Relaxed structures: InAs/Al0.75Ga0.25As0.5625Sb0.4375 on InP(001)

Each layer is strained to the substrate's lattice, and an alloy is one quasirandom cell.

A superlattice of the two layers (Al18As39Ga6In24Sb9), relaxed in r2SCAN:
96
Lattice="8.3226 0 0 0 8.3226 0 0 0 36.5046" pbc="T T T"
In 8.32 0.005 0.669
In 0.025 4.151 0.708
In 4.13 4.229 0.81
In 4.16 8.244 0.77
As 6.267 4.168 2.312
As 2.05 8.311 2.309
As 6.268 8.309 2.308
As 2.048 4.172 2.364
In 2.077 2.065 3.908
In 6.243 2.078 3.891
In 6.269 6.239 3.913
In 2.052 6.257 3.932
As 4.164 2.076 5.485
As 8.317 2.076 5.493
As 4.165 6.245 5.479
As 8.317 6.245 5.532
In 8.319 0.01 7.098
In 8.322 4.15 7.092
In 4.161 4.162 7.071
In 4.163 8.32 7.077
As 2.086 0.001 8.672
As 6.235 0.001 8.672
As 2.086 4.159 8.671
As 6.236 4.159 8.67
In 2.083 2.08 10.262
In 6.239 2.078 10.257
In 2.081 6.241 10.259
In 6.24 6.243 10.255
As 4.165 2.076 11.844
As 8.319 2.076 11.844
As 4.164 6.246 11.847
As 8.319 6.247 11.845
In 0.001 0 13.442
In 4.162 0.003 13.439
In 4.177 4.159 13.422
In 8.308 4.162 13.425
As 2.085 0.007 15.028
As 6.24 0.006 15.032
As 2.083 4.156 14.978
As 6.24 4.156 15.032
In 2.08 2.11 16.593
In 6.244 2.08 16.631
In 2.096 6.216 16.571
In 6.234 6.243 16.611
As 0.02 2.097 18.215
As 4.143 2.096 18.213
As 0.024 6.226 18.172
As 4.145 6.231 18.215
Al 4.066 0.006 19.541
Al 0.089 8.304 19.503
Al 0.013 4.181 19.563
Ga 4.155 4.159 19.604
As 2.064 4.174 20.969
As 6.27 4.185 20.966
As 2.06 8.308 20.977
Sb 6.255 8.318 21.019
Ga 2.015 2.088 22.335
Al 6.36 2.217 22.436
Al 2.08 6.232 22.378
Al 6.246 6.125 22.491
As 0.039 6.204 23.803
As 4.127 6.195 23.808
As 0.052 2.126 23.86
Sb 4.143 2.112 23.872
Al 0.014 8.297 25.152
Al 0.111 4.2 25.27
Ga 4.157 8.193 25.254
Ga 4.049 4.278 25.364
As 2.051 4.247 26.799
Sb 6.253 4.222 26.802
Sb 6.265 8.25 26.798
Sb 2.065 8.275 26.807
Al 2.078 2.22 28.174
Al 6.235 2.077 28.3
Al 2.068 6.138 28.393
Al 6.249 6.231 28.512
Sb 0.041 2.111 29.834
Sb 4.111 2.106 29.836
As 0.04 6.196 29.83
As 4.118 6.2 29.84
Al 0.124 8.195 31.252
Al 4.025 8.208 31.281
Ga 4.151 4.243 31.38
Al 0.006 4.276 31.369
Sb 6.251 8.277 32.714
As 2.063 4.216 32.766
As 6.258 4.236 32.755
As 2.058 8.256 32.769
Ga 2.003 2.085 34.077
Al 6.349 2.189 34.126
Al 2.078 6.228 34.231
Al 6.235 6.163 34.296
As 0.021 2.099 35.555
Sb 4.154 2.094 35.575
As 0.013 6.22 35.605
As 4.14 6.218 35.617
